Relaxed structures from a DFT study of cyclo[CCCH2CHCHCCH2CH] adsorbed on Rh(211)

They can include metastable forms and reference structures, such as a clean host or a free molecule. Learned potentials proposed many of the starting structures, and made any amorphous part.

A slab (C8H7Rh72), relaxed in rev-vdW-DF2 with the first 36 atoms held:
87
Lattice="10.4379 0 0 -2.0876 10.227 0 0 0 25" pbc="T T F"
Rh 9.394 0.852 6
Rh 7.307 2.557 6
Rh 5.219 4.261 6
Rh 3.131 5.966 6
Rh 1.044 7.67 6
Rh -1.044 9.375 6
Rh 3.479 0 6.778
Rh 1.392 1.704 6.778
Rh -0.696 3.409 6.778
Rh 7.654 5.114 6.778
Rh 5.567 6.818 6.778
Rh 3.479 8.523 6.778
Rh 5.915 0.852 7.556
Rh 3.827 2.557 7.556
Rh 1.74 4.261 7.556
Rh -0.348 5.966 7.556
Rh 8.002 7.67 7.556
Rh 5.915 9.375 7.556
Rh 0 0 8.334
Rh 8.35 1.704 8.334
Rh 6.263 3.409 8.334
Rh 4.175 5.114 8.334
Rh 2.088 6.818 8.334
Rh 0 8.523 8.334
Rh 2.436 0.852 9.112
Rh 0.348 2.557 9.112
Rh 8.698 4.261 9.112
Rh 6.611 5.966 9.112
Rh 4.523 7.67 9.112
Rh 2.436 9.375 9.112
Rh 6.959 0 9.89
Rh 4.871 1.704 9.89
Rh 2.783 3.409 9.89
Rh 0.696 5.114 9.89
Rh -1.392 6.818 9.89
Rh 6.959 8.523 9.89
Rh 7.3 2.546 10.649
Rh 1.031 7.667 10.647
Rh 9.38 0.839 10.663
Rh 5.201 4.254 10.671
Rh 3.124 5.945 10.672
Rh -1.056 9.37 10.662
Rh 1.37 1.695 11.408
Rh 9.713 3.387 11.426
Rh 7.646 5.062 11.406
Rh 5.542 6.794 11.393
Rh 3.459 8.505 11.388
Rh 1.38 10.221 11.391
Rh 5.917 0.847 12.175
Rh 3.822 2.561 12.169
Rh 1.728 4.258 12.186
Rh -0.358 5.96 12.167
Rh 8.013 7.687 12.172
Rh 5.927 9.361 12.194
Rh 10.421 0 13.042
Rh 8.325 1.7 13.015
Rh 2.047 6.821 13.009
Rh -0.01 8.538 13.022
Rh 6.26 3.424 13.104
Rh 4.165 5.192 13.254
Rh 6.632 6.013 13.634
Rh 2.41 0.819 13.716
Rh 0.306 2.538 13.708
Rh 4.46 7.75 13.688
Rh 2.399 9.365 13.698
Rh 8.677 4.23 13.868
Rh 4.852 1.663 14.422
Rh 2.742 3.303 14.43
Rh 0.672 5.055 14.409
Rh -1.364 6.764 14.437
Rh 4.841 10.198 14.424
Rh 6.883 8.405 14.541
C 5.642 3.475 15.073
C 4.436 4.257 15.111
C 4.211 5.586 15.562
C 6.585 6.599 15.572
H 3.181 5.868 15.804
C 7.946 4.43 15.893
C 7.828 5.909 15.948
C 6.73 3.509 16.138
H 7.14 2.49 16.232
C 5.268 6.404 16.307
H 8.801 4.077 16.489
H 4.827 7.386 16.546
H 8.514 6.415 16.672
H 6.277 3.759 17.12
H 5.452 5.904 17.28

A slab (C8H7Rh72), relaxed in rev-vdW-DF2 with the first 36 atoms held:
87
Lattice="10.4379 0 0 -2.0876 10.227 0 0 0 25" pbc="T T F"
Rh 9.394 0.852 6
Rh 7.307 2.557 6
Rh 5.219 4.261 6
Rh 3.131 5.966 6
Rh 1.044 7.67 6
Rh -1.044 9.375 6
Rh 3.479 0 6.778
Rh 1.392 1.704 6.778
Rh -0.696 3.409 6.778
Rh 7.654 5.114 6.778
Rh 5.567 6.818 6.778
Rh 3.479 8.523 6.778
Rh 5.915 0.852 7.556
Rh 3.827 2.557 7.556
Rh 1.74 4.261 7.556
Rh -0.348 5.966 7.556
Rh 8.002 7.67 7.556
Rh 5.915 9.375 7.556
Rh 0 0 8.334
Rh 8.35 1.704 8.334
Rh 6.263 3.409 8.334
Rh 4.175 5.114 8.334
Rh 2.088 6.818 8.334
Rh 0 8.523 8.334
Rh 2.436 0.852 9.112
Rh 0.348 2.557 9.112
Rh 8.698 4.261 9.112
Rh 6.611 5.966 9.112
Rh 4.523 7.67 9.112
Rh 2.436 9.375 9.112
Rh 6.959 0 9.89
Rh 4.871 1.704 9.89
Rh 2.783 3.409 9.89
Rh 0.696 5.114 9.89
Rh -1.392 6.818 9.89
Rh 6.959 8.523 9.89
Rh 5.215 4.247 10.63
Rh 3.111 5.969 10.624
Rh 1.032 7.669 10.648
Rh 9.386 0.841 10.667
Rh 7.304 2.54 10.652
Rh -1.054 9.369 10.665
Rh 1.373 1.69 11.409
Rh 9.713 3.387 11.435
Rh 7.649 5.072 11.416
Rh 5.541 6.801 11.4
Rh 3.465 8.499 11.423
Rh 1.389 10.217 11.4
Rh 5.921 0.849 12.198
Rh 3.825 2.548 12.171
Rh 1.723 4.26 12.169
Rh -0.359 5.964 12.165
Rh 8.007 7.684 12.175
Rh 5.909 9.34 12.211
Rh 4.167 5.108 12.946
Rh 8.339 1.685 13.029
Rh 2.05 6.817 12.998
Rh 0.005 8.546 13.024
Rh 0.001 0.001 13.057
Rh 6.282 3.431 13.078
Rh 2.444 0.858 13.729
Rh 0.35 2.549 13.716
Rh 6.617 6.011 13.683
Rh 2.426 9.368 13.713
Rh 8.689 4.237 13.873
Rh 4.429 7.567 13.858
Rh 2.804 3.448 14.432
Rh 0.693 5.072 14.408
Rh -1.352 6.775 14.428
Rh 4.829 10.156 14.432
Rh 4.879 1.763 14.453
Rh 6.904 8.433 14.541
C 4.455 4.681 14.938
C 5.561 3.737 15.001
C 4.3 6.032 15.523
C 6.708 6.673 15.629
C 7.934 4.455 15.889
H 3.278 6.252 15.864
C 7.927 5.939 15.989
C 6.629 3.651 16.096
H 6.937 2.594 16.173
C 5.417 6.55 16.426
H 8.746 4.01 16.483
H 8.611 6.375 16.753
H 5.123 7.532 16.831
H 6.181 3.915 17.075
H 5.565 5.885 17.3

A slab (C8H7Rh72), relaxed in rev-vdW-DF2 with the first 36 atoms held:
87
Lattice="10.4379 0 0 -2.0876 10.227 0 0 0 25" pbc="T T F"
Rh 9.394 0.852 6
Rh 7.307 2.557 6
Rh 5.219 4.261 6
Rh 3.131 5.966 6
Rh 1.044 7.67 6
Rh -1.044 9.375 6
Rh 3.479 0 6.778
Rh 1.392 1.704 6.778
Rh -0.696 3.409 6.778
Rh 7.654 5.114 6.778
Rh 5.567 6.818 6.778
Rh 3.479 8.523 6.778
Rh 5.915 0.852 7.556
Rh 3.827 2.557 7.556
Rh 1.74 4.261 7.556
Rh -0.348 5.966 7.556
Rh 8.002 7.67 7.556
Rh 5.915 9.375 7.556
Rh 0 0 8.334
Rh 8.35 1.704 8.334
Rh 6.263 3.409 8.334
Rh 4.175 5.114 8.334
Rh 2.088 6.818 8.334
Rh 0 8.523 8.334
Rh 2.436 0.852 9.112
Rh 0.348 2.557 9.112
Rh 8.698 4.261 9.112
Rh 6.611 5.966 9.112
Rh 4.523 7.67 9.112
Rh 2.436 9.375 9.112
Rh 6.959 0 9.89
Rh 4.871 1.704 9.89
Rh 2.783 3.409 9.89
Rh 0.696 5.114 9.89
Rh -1.392 6.818 9.89
Rh 6.959 8.523 9.89
Rh 9.388 0.843 10.644
Rh 7.297 2.547 10.639
Rh 1.033 7.659 10.646
Rh -1.048 9.374 10.635
Rh 5.195 4.263 10.67
Rh 3.119 5.947 10.668
Rh 1.373 1.689 11.399
Rh 9.724 3.385 11.404
Rh 7.628 5.093 11.4
Rh 5.528 6.784 11.444
Rh 3.467 8.468 11.427
Rh 1.378 10.201 11.388
Rh 5.914 0.852 12.159
Rh 3.828 2.558 12.181
Rh 1.757 4.255 12.189
Rh -0.352 5.958 12.163
Rh 7.989 7.665 12.156
Rh 5.916 9.372 12.17
Rh 8.348 1.712 13.014
Rh 6.25 3.396 12.982
Rh -0.011 8.498 13.01
Rh 8.342 10.211 13.021
Rh 2.087 6.844 13.107
Rh 4.195 5.165 13.409
Rh 2.392 0.783 13.664
Rh 0.298 2.513 13.706
Rh 8.683 4.237 13.703
Rh 2.405 9.414 13.677
Rh 6.683 5.931 13.787
Rh 4.531 7.821 13.874
Rh 6.957 0.102 14.415
Rh 4.831 1.643 14.416
Rh 0.614 5.064 14.442
Rh 9.039 6.782 14.412
Rh 7.019 8.541 14.421
Rh 2.718 3.167 14.51
C 2.935 5.069 15.139
C 2.165 6.246 15.067
C 5.306 5.557 15.19
C 5.082 6.919 15.741
H 5.624 3.482 15.827
C 3.912 7.719 15.966
H 1.801 8.153 16.034
C 3.563 4.235 16.132
C 2.465 7.275 16.118
C 5.081 4.396 16.151
H 5.987 7.324 16.243
H 4.127 8.64 16.523
H 3.04 4.008 17.071
H 2.318 6.841 17.13
H 5.44 4.644 17.169

A slab (C8H7Rh72), relaxed in rev-vdW-DF2 with the first 36 atoms held:
87
Lattice="10.4379 0 0 -2.0876 10.227 0 0 0 25" pbc="T T F"
Rh 9.394 0.852 6
Rh 7.307 2.557 6
Rh 5.219 4.261 6
Rh 3.131 5.966 6
Rh 1.044 7.67 6
Rh -1.044 9.375 6
Rh 3.479 0 6.778
Rh 1.392 1.704 6.778
Rh -0.696 3.409 6.778
Rh 7.654 5.114 6.778
Rh 5.567 6.818 6.778
Rh 3.479 8.523 6.778
Rh 5.915 0.852 7.556
Rh 3.827 2.557 7.556
Rh 1.74 4.261 7.556
Rh -0.348 5.966 7.556
Rh 8.002 7.67 7.556
Rh 5.915 9.375 7.556
Rh 0 0 8.334
Rh 8.35 1.704 8.334
Rh 6.263 3.409 8.334
Rh 4.175 5.114 8.334
Rh 2.088 6.818 8.334
Rh 0 8.523 8.334
Rh 2.436 0.852 9.112
Rh 0.348 2.557 9.112
Rh 8.698 4.261 9.112
Rh 6.611 5.966 9.112
Rh 4.523 7.67 9.112
Rh 2.436 9.375 9.112
Rh 6.959 0 9.89
Rh 4.871 1.704 9.89
Rh 2.783 3.409 9.89
Rh 0.696 5.114 9.89
Rh -1.392 6.818 9.89
Rh 6.959 8.523 9.89
Rh 9.392 0.837 10.643
Rh 1.054 7.676 10.642
Rh -1.044 9.367 10.648
Rh 7.296 2.546 10.658
Rh 5.207 4.252 10.659
Rh 3.128 5.956 10.662
Rh 3.468 0.003 11.386
Rh 1.364 1.689 11.412
Rh 9.715 3.396 11.419
Rh 7.626 5.095 11.423
Rh 5.557 6.782 11.427
Rh 3.475 8.504 11.395
Rh 5.903 0.847 12.178
Rh 3.834 2.564 12.186
Rh 1.71 4.248 12.196
Rh -0.329 5.984 12.16
Rh 7.999 7.66 12.165
Rh 5.915 9.367 12.165
Rh 8.37 1.666 13.033
Rh 4.175 5.1 13.035
Rh 2.097 6.813 13.034
Rh 0.043 8.532 12.999
Rh -2.07 10.198 13.011
Rh 6.268 3.372 13.147
Rh 2.417 0.837 13.696
Rh 4.517 7.668 13.703
Rh 2.424 9.354 13.702
Rh 0.31 2.482 13.84
Rh 8.678 4.272 13.78
Rh 6.582 5.992 13.878
Rh 4.772 1.617 14.437
Rh 2.751 3.359 14.427
Rh -1.416 6.964 14.42
Rh 6.909 8.534 14.416
Rh 0.676 5.086 14.472
Rh 4.811 10.146 14.454
C 7.292 3.142 14.904
C 8.136 1.943 15.1
C 9.55 2.116 15.604
C 8.507 5.495 15.649
H 7.614 1.106 15.732
C -0.862 4.591 15.711
C 7.072 5.368 15.902
H 9.951 1.18 16.021
H 5.557 3.822 16.041
C 6.657 3.915 16.066
C -0.674 3.331 16.526
H 6.608 6.104 16.572
H 0.352 3.295 16.926
H 6.989 3.506 17.042
H 9.078 3.3 17.397
